Relaxed structures: F-43m ZnTe(110) on I4/mmm La2O2Te(103)

3 cells of ZnTe(110) on 2 of La2O2Te(103), with [1-10] along [010]; the film is strained by −1.5% and −4.4% in the plane and +2.0% along its normal. The learned potential PET-MAD placed the film on the substrate, for up to three pairs of terminations. DFT then relaxed up to 6 Å on each side of the interface, with the rest of the substrate held and the rest of the film rigid, and the same atoms of each slab alone.

The interface (28 La, 28 O, 41 Te and 27 Zn atoms), relaxed in r2SCAN+rVV10:
124
Lattice="4.113 0 0 0 17.9745 0 0 0 53.76" pbc="T T F"
O 2.058 4.047 7.229
O 0.001 13.034 7.229
La 2.054 1.771 7.899
La 4.107 4.905 7.929
Te 2.05 7.929 7.895
La 4.11 10.758 7.899
La 2.051 13.893 7.929
Te 4.106 16.917 7.895
O 4.112 2.67 8.644
O 2.056 11.657 8.644
O 2.057 1.33 10.157
O 0.001 10.317 10.157
Te 2.057 5.098 10.839
La 4.111 7.998 10.764
Te 0 14.085 10.839
La 2.054 16.985 10.764
La 4.112 2.172 10.995
La 2.055 11.16 10.995
O 2.056 8.901 11.62
O 0 17.889 11.62
O 0 7.506 13.1
O 2.057 16.493 13.1
Te 2.057 2.307 13.847
La 0 5.225 13.774
Te 0 11.294 13.847
La 2.057 14.212 13.774
La 2.057 8.375 13.92
La 0 17.363 13.92
O 2.057 6.094 14.595
O 0 15.082 14.595
O 0 4.683 16.09
O 2.057 13.67 16.09
La 0 2.402 16.765
Te 0 8.47 16.838
La 2.057 11.389 16.765
Te 2.057 17.458 16.838
La 2.057 5.552 16.911
La 0 14.539 16.911
O 2.057 3.271 17.586
O 0 12.258 17.586
O 0 1.859 19.081
O 2.057 10.846 19.081
Te 0 5.647 19.829
La 2.057 8.565 19.756
Te 2.057 14.634 19.829
La 0 17.553 19.756
La 2.057 2.728 19.902
La 0 11.716 19.902
O 2.057 0.447 20.576
O 0 9.435 20.576
O 0.003 16.999 22.014
O 2.053 8.022 22.121
La 0.025 14.746 22.704
Te 4.087 2.893 22.838
La 2.031 5.732 22.789
La 4.107 8.904 22.927
Te 2.059 11.771 22.858
La 2.052 17.895 22.869
O 2.081 15.602 23.488
O 4.097 6.603 23.648
O 1.994 5.101 25.131
O 0.065 14.356 25.051
Te 4.024 0.076 25.557
La 1.935 2.808 25.769
La 0.1 12.12 25.799
La 2.11 15.229 25.804
La 4.047 6.019 25.934
Te 2.393 8.924 26.032
O 2.173 13.003 26.346
O 3.966 3.547 26.683
Zn 2.931 9.654 28.612
Zn 3.841 3.859 28.652
Te 1.615 17.243 28.743
Te 1.762 5.468 28.771
Te 0.891 11.221 28.884
Zn 3.674 16.041 29.624
Te 3.624 2.305 30.818
Te 3.406 8.239 30.91
Zn 1.563 0.721 30.968
Zn 1.372 6.688 31.069
Zn 1.198 12.509 31.07
Te 3.295 14.101 31.184
Zn 3.484 3.626 33.137
Zn 3.466 9.586 33.14
Te 1.418 5.198 33.2
Te 1.385 17.264 33.168
Te 1.408 11.15 33.261
Zn 3.429 15.681 33.255
Zn 1.404 0.66 35.389
Te 3.46 2.228 35.389
Zn 1.404 6.651 35.389
Te 3.46 8.22 35.389
Zn 1.404 12.643 35.389
Te 3.46 14.211 35.389
Zn 3.46 3.656 37.583
Te 1.403 5.224 37.584
Zn 3.46 9.647 37.583
Te 1.403 11.215 37.584
Zn 3.46 15.639 37.583
Te 1.403 17.207 37.584
Zn 1.404 0.66 39.778
Te 3.46 2.228 39.779
Zn 1.404 6.651 39.778
Te 3.46 8.22 39.779
Zn 1.404 12.643 39.778
Te 3.46 14.211 39.779
Zn 3.458 3.677 41.934
Zn 3.458 9.669 41.934
Zn 3.458 15.66 41.934
Te 1.4 5.255 42.002
Te 1.4 11.246 42.002
Te 1.4 17.238 42.002
Te 3.455 2.227 44.113
Te 3.455 8.219 44.113
Te 3.455 14.21 44.113
Zn 1.399 0.635 44.272
Zn 1.399 6.627 44.272
Zn 1.399 12.618 44.272
Zn 3.446 4.146 45.806
Zn 3.446 10.138 45.806
Zn 3.446 16.129 45.806
Te 1.391 5.414 46.593
Te 1.391 11.405 46.593
Te 1.391 17.397 46.593

The strained slab of F-43m ZnTe(110) alone (27 Te and 27 Zn atoms), relaxed in r2SCAN+rVV10:
54
Lattice="4.113 0 0 0 17.9745 0 0 0 32" pbc="T T F"
Te 1.391 5.424 6.994
Te 1.389 11.416 6.991
Te 1.391 17.406 6.994
Zn 3.446 4.157 7.781
Zn 3.445 10.146 7.777
Zn 3.445 16.139 7.779
Zn 1.399 0.648 9.314
Zn 1.398 6.639 9.313
Zn 1.397 12.629 9.313
Te 3.455 2.24 9.474
Te 3.453 8.23 9.471
Te 3.453 14.221 9.471
Zn 3.457 3.69 11.649
Te 1.399 5.267 11.585
Zn 3.457 9.68 11.649
Te 1.399 11.258 11.585
Zn 3.456 15.672 11.648
Te 1.399 17.25 11.585
Zn 1.402 0.675 13.804
Te 3.458 2.244 13.804
Zn 1.402 6.667 13.804
Te 3.458 8.235 13.804
Zn 1.402 12.658 13.804
Te 3.458 14.227 13.804
Zn 3.459 3.671 15.999
Te 1.402 5.239 15.999
Zn 3.459 9.662 15.999
Te 1.402 11.231 15.999
Zn 3.459 15.654 15.999
Te 1.402 17.222 15.999
Zn 1.402 0.675 18.193
Te 3.458 2.244 18.194
Zn 1.402 6.667 18.193
Te 3.458 8.235 18.194
Zn 1.402 12.658 18.193
Te 3.458 14.227 18.194
Zn 3.457 3.692 20.349
Zn 3.457 9.684 20.349
Zn 3.457 15.675 20.349
Te 1.399 5.27 20.417
Te 1.399 11.262 20.417
Te 1.399 17.253 20.417
Te 3.454 2.243 22.529
Te 3.454 8.234 22.529
Te 3.454 14.226 22.529
Zn 1.398 0.651 22.687
Zn 1.398 6.642 22.687
Zn 1.398 12.634 22.687
Zn 3.445 4.162 24.221
Zn 3.445 10.153 24.221
Zn 3.445 16.145 24.221
Te 1.39 5.429 25.009
Te 1.39 11.421 25.009
Te 1.39 17.412 25.009
